Relaxed structures: R-3m BaGeF6(01-12) on I-42d AgInSe2(110)

3 cells of BaGeF6(01-12) on 2 of AgInSe2(110), with [2-201] along [1-10]; the film is strained by +1.9% and −4.5% in the plane and +1.0% along its normal. The learned potential PET-MAD placed the film on the substrate, for up to three pairs of terminations. DFT then relaxed up to 6 Å on each side of the interface, with the rest of the substrate held and the rest of the film rigid, and the same atoms of each slab alone.

The interface (22 Ag, 18 Ba, 108 F, 18 Ge, 22 In and 44 Se atoms), relaxed in r2SCAN+rVV10:
232
Lattice="5.1362 6.9808 0 -9.4878 6.9808 0 0 0 56" pbc="T T F"
Se -4.614 6.185 6.631
Se 2.698 6.185 6.631
Se 0.02 2.693 7.18
Se -2.156 9.674 7.18
Ag -4.986 3.939 7.805
Ag 2.326 3.939 7.805
In -2.646 7.216 7.761
In 4.666 7.216 7.761
Ag -5.486 6.789 9.009
Ag 1.826 6.789 9.009
In -1.106 3.61 9.312
Se -8.168 6.192 9.304
Se -0.856 6.192 9.304
In -3.282 10.591 9.312
Se -5.657 9.51 9.386
Se 1.655 9.51 9.386
Se 0.095 2.654 11.434
Se -4.672 6.073 11.45
Se 2.64 6.073 11.45
Se -2.081 9.635 11.434
Ag -2.193 6.985 11.459
Ag 5.119 6.985 11.459
In -6.928 10.443 11.456
In 0.384 10.443 11.456
Ag -1.088 3.49 13.62
Se -8.288 6.127 13.643
Se -0.976 6.127 13.643
In -5.832 6.981 13.62
In 1.48 6.981 13.62
Se -5.747 9.58 13.597
Se 1.565 9.58 13.597
Ag -3.264 10.471 13.62
In 0 0 15.786
Se 0.084 2.599 15.809
Ag -4.744 3.49 15.786
Ag 2.568 3.49 15.786
Se -4.632 6.127 15.764
Se 2.68 6.127 15.764
In -2.176 6.981 15.786
Se -2.091 9.58 15.809
Se -1.003 6.09 17.93
Se -3.179 13.07 17.93
Se -3.544 2.636 17.976
In -1.088 3.49 17.953
Ag -5.832 6.981 17.953
Ag 1.48 6.981 17.953
Se -5.72 9.617 17.976
In -3.264 10.471 17.953
Ag 0 0 20.12
Se 0.112 2.636 20.097
In -4.744 3.49 20.12
In 2.568 3.49 20.12
Se -4.659 6.09 20.143
Se 2.653 6.09 20.143
Ag -2.176 6.981 20.12
Se -2.064 9.617 20.097
Ag -1.088 3.49 22.286
Se -8.288 6.127 22.309
Se -0.976 6.127 22.309
In -5.832 6.981 22.286
In 1.48 6.981 22.286
Se -5.747 9.58 22.264
Se 1.565 9.58 22.264
Ag -3.264 10.471 22.286
Ag -4.882 3.624 24.327
Se 0.211 2.63 24.376
Se 2.761 6.104 24.421
In -2.195 7.011 24.428
Se -4.681 6.221 24.522
In -9.418 7.023 24.462
Se -2.177 9.608 24.489
Ag -6.741 10.428 24.601
In -1.214 3.481 26.367
Se 1.533 9.442 26.375
Se -0.946 6.072 26.498
Se -8.211 6.175 26.627
In -3.276 10.563 26.657
Ag 1.673 6.773 26.75
Se -5.693 9.476 26.831
Ag -5.471 6.799 27.084
Ag 4.341 6.902 28.055
Ag -2.558 7.347 28.136
In -4.655 3.537 28.445
In 2.04 3.43 28.517
Se -0.344 2.513 28.557
Se -1.98 9.824 28.743
Se 2.256 5.88 29.161
Se -4.376 5.902 29.298
F 1.606 9.272 30.065
F -7.441 9.275 30.572
F -2.823 8.308 30.927
F -4.501 10.445 31.282
F -0.111 1.089 31.43
F -0.004 10.565 31.427
F 0.104 3.781 31.456
F -0.022 7.97 31.532
Ge 1.16 9.274 31.833
F -5.083 7.974 31.872
Ge 0.977 2.349 32.049
Ba -1.558 5.929 32.055
F -2.692 3.523 32.187
Ba -6.368 5.725 32.175
Ba 3.494 5.7 32.168
Ge -3.749 9.107 32.2
F 2.392 8.051 32.312
F -2.384 10.25 32.635
F 2.248 3.473 32.754
F -7.544 8.004 32.83
F -2.886 7.883 33.276
F 0.112 2.472 33.633
F -3.865 5.545 33.58
F 1.052 5.805 33.551
F 0.656 9.379 33.573
F -3.604 12.627 33.564
F -4.54 9.623 33.741
F 4.131 7.131 34.53
F -0.967 4.736 34.608
F -5.601 7.082 34.552
F -0.724 7.19 34.591
F -5.839 4.624 34.715
F -5.622 11.693 34.737
Ba -2.247 2.381 35.104
Ge -4.56 5.797 35.227
Ge 0.306 5.874 35.199
Ba -6.88 9.323 35.199
Ge -4.321 12.821 35.224
Ba -2.023 9.345 35.257
F -8.215 7.04 35.719
F 1.375 4.582 35.802
F -3.326 6.989 35.77
F 1.565 7.046 35.766
F -3.472 4.542 35.889
F -3.218 11.574 35.862
F 0.16 2.4 36.655
F -4.454 9.381 36.655
F 0.421 9.381 36.655
F -5.302 5.92 36.861
F -0.427 5.92 36.861
F -5.04 12.901 36.861
F -1.652 3.671 37.71
F -6.381 8.187 37.747
F -1.506 8.187 37.747
F 3.369 8.187 37.747
F -6.265 10.652 37.71
F -1.391 10.652 37.71
Ge -0.544 2.413 38.313
Ba -7.725 5.904 38.312
Ba -2.85 5.903 38.312
Ba 2.024 5.903 38.312
Ge -5.157 9.394 38.313
Ge -0.282 9.394 38.313
F 0.567 1.157 38.917
F -4.197 3.622 38.88
F 0.678 3.622 38.88
F -4.046 8.138 38.917
F 0.828 8.138 38.917
F -3.935 10.602 38.88
F -5.274 5.89 39.764
F -0.399 5.89 39.764
F -5.012 12.871 39.764
F -1.248 2.43 39.97
F -5.861 9.41 39.97
F -0.986 9.41 39.97
F -7.086 7.161 40.819
F -2.211 7.161 40.819
F 2.664 7.161 40.819
F -2.326 4.697 40.856
F 2.548 4.697 40.856
F -2.065 11.678 40.856
Ba 1.204 2.413 41.42
Ge -5.977 5.904 41.422
Ge -1.103 5.904 41.422
Ge 3.772 5.904 41.422
Ba -3.409 9.394 41.42
Ba 1.465 9.394 41.42
F -0.143 0.131 41.989
F -4.867 4.648 42.026
F 0.008 4.648 42.026
F -4.756 7.112 41.989
F 0.119 7.112 41.989
F -4.605 11.629 42.026
F -1.22 2.4 42.873
F -5.833 9.381 42.873
F -0.958 9.381 42.873
F -6.681 5.92 43.079
F -1.806 5.92 43.079
F 3.068 5.92 43.079
F -3.035 3.755 43.873
F 1.839 3.755 43.873
F -2.774 10.736 43.873
F -7.822 8.285 43.999
F -2.947 8.285 43.999
F 1.927 8.285 43.999
Ge -1.955 2.489 44.505
Ge -6.568 9.47 44.505
Ge -1.693 9.47 44.505
Ba -4.235 5.963 44.609
Ba 0.64 5.963 44.609
Ba -3.973 12.944 44.609
F -0.664 3.63 45.04
F -5.277 10.611 45.04
F -0.402 10.611 45.04
F -0.93 1.189 45.184
F -5.543 8.17 45.184
F -0.668 8.17 45.184
F -2.664 2.676 46.164
F -6.672 5.787 46.16
F -1.797 5.787 46.16
F 3.078 5.787 46.16
F -7.278 9.657 46.164
F -2.403 9.657 46.164
F -8.441 7.333 46.929
F -3.567 7.333 46.929
F 1.308 7.333 46.929
F -3.871 4.884 47.221
F 1.004 4.884 47.221
F -3.609 11.865 47.221
Ba -0.204 2.551 47.546
Ba -4.817 9.531 47.546
Ba 0.057 9.531 47.546
Ge -7.429 6.053 47.796
Ge -2.554 6.053 47.796
Ge 2.321 6.053 47.796
F -6.206 7.327 48.164
F -1.332 7.327 48.164
F 3.543 7.327 48.164
F -1.642 4.64 48.448
F 3.232 4.64 48.448
F -1.381 11.621 48.448
F -8.269 6.367 49.288
F -3.395 6.367 49.288
F 1.48 6.367 49.288

The strained slab of R-3m BaGeF6(01-12) alone (18 Ba, 108 F and 18 Ge atoms), relaxed in r2SCAN+rVV10:
144
Lattice="5.1362 6.9808 0 -9.4878 6.9808 0 0 0 32" pbc="T T F"
F -7.762 8.979 6.611
F -2.892 8.976 6.612
F 1.983 8.977 6.611
F -4.912 3.7 7.471
F -0.037 3.7 7.472
F -4.65 10.681 7.47
F -0.338 1.022 7.744
F -4.949 8.001 7.742
F -0.074 8.002 7.743
Ge 0.886 2.291 8.105
Ge -3.728 9.273 8.107
Ge 1.147 9.273 8.107
Ba -6.339 5.792 8.346
Ba -1.464 5.793 8.346
Ba 3.41 5.792 8.345
F -2.675 3.464 8.685
F 2.199 3.463 8.685
F -2.414 10.444 8.685
F -7.579 7.998 8.964
F -2.706 7.998 8.965
F 2.169 7.997 8.964
F 0.132 2.548 9.743
F -3.879 5.682 9.698
F 0.995 5.681 9.698
F -4.482 9.528 9.745
F 0.393 9.528 9.744
F -3.618 12.663 9.698
F -5.625 7.15 10.689
F 4.125 7.15 10.688
F -0.75 7.15 10.689
F -5.872 4.71 10.828
F -0.996 4.709 10.828
F -5.611 11.691 10.828
Ba -2.3 2.382 11.266
Ba -6.913 9.363 11.266
Ba -2.038 9.363 11.266
Ge -4.585 5.858 11.361
Ge 0.289 5.859 11.361
Ge -4.324 12.839 11.361
F -8.212 7.05 11.865
F -3.338 7.05 11.866
F 1.537 7.05 11.865
F -3.499 4.597 11.989
F 1.375 4.597 11.989
F -3.237 11.577 11.99
F 0.143 2.428 12.787
F -4.47 9.409 12.787
F 0.404 9.409 12.787
F -5.319 5.948 12.993
F -0.444 5.948 12.993
F -5.057 12.929 12.993
F -1.669 3.699 13.842
F -6.282 10.68 13.842
F -1.407 10.68 13.842
F -6.397 8.216 13.879
F -1.523 8.216 13.879
F 3.352 8.216 13.879
Ge -0.56 2.442 14.445
Ba -7.742 5.932 14.443
Ba -2.867 5.932 14.443
Ba 2.007 5.932 14.443
Ge -5.174 9.422 14.445
Ge -0.299 9.422 14.445
F 0.55 1.185 15.049
F -4.214 3.65 15.011
F 0.661 3.65 15.011
F -4.063 8.166 15.049
F 0.812 8.166 15.049
F -3.952 10.631 15.011
F -5.29 5.918 15.896
F -0.416 5.918 15.896
F -5.029 12.899 15.896
F -1.264 2.458 16.102
F -5.878 9.438 16.102
F -1.003 9.438 16.102
F -2.343 4.725 16.988
F 2.532 4.725 16.988
F -7.102 7.189 16.951
F -2.228 7.189 16.951
F 2.647 7.189 16.951
F -2.082 11.706 16.988
Ba 1.187 2.441 17.552
Ge -5.994 5.932 17.554
Ge -1.119 5.932 17.554
Ge 3.755 5.932 17.554
Ba -3.426 9.422 17.552
Ba 1.449 9.422 17.552
F -0.159 0.159 18.12
F -4.772 7.14 18.12
F 0.102 7.14 18.12
F -4.883 4.676 18.157
F -0.009 4.676 18.157
F -4.622 11.657 18.157
F -1.236 2.428 19.005
F -5.849 9.409 19.005
F -0.975 9.409 19.005
F -6.698 5.948 19.211
F -1.823 5.948 19.211
F 3.051 5.948 19.211
F -3.052 3.783 20.005
F 1.823 3.783 20.005
F -2.79 10.764 20.005
F -7.839 8.313 20.13
F -2.964 8.313 20.13
F 1.911 8.313 20.13
Ge -1.971 2.517 20.636
Ge -6.584 9.498 20.636
Ge -1.71 9.498 20.636
Ba -4.251 5.991 20.741
Ba 0.623 5.991 20.741
Ba -3.99 12.972 20.741
F -0.681 3.658 21.171
F -5.294 10.639 21.171
F -0.419 10.639 21.171
F -0.947 1.217 21.315
F -5.56 8.198 21.315
F -0.685 8.198 21.315
F -2.681 2.704 22.296
F -6.688 5.816 22.292
F -1.814 5.816 22.292
F 3.061 5.816 22.292
F -7.294 9.685 22.296
F -2.42 9.685 22.296
F -8.458 7.361 23.06
F -3.584 7.361 23.06
F 1.291 7.361 23.06
F -3.888 4.912 23.352
F 0.987 4.912 23.352
F -3.626 11.893 23.352
Ba -0.221 2.579 23.678
Ba -4.834 9.559 23.678
Ba 0.041 9.559 23.678
Ge -7.445 6.081 23.928
Ge -2.571 6.081 23.928
Ge 2.304 6.081 23.928
F -6.223 7.355 24.295
F -1.348 7.355 24.295
F 3.526 7.355 24.295
F -1.659 4.668 24.58
F 3.216 4.668 24.58
F -1.398 11.649 24.58
F -8.286 6.395 25.42
F -3.411 6.395 25.42
F 1.463 6.395 25.42
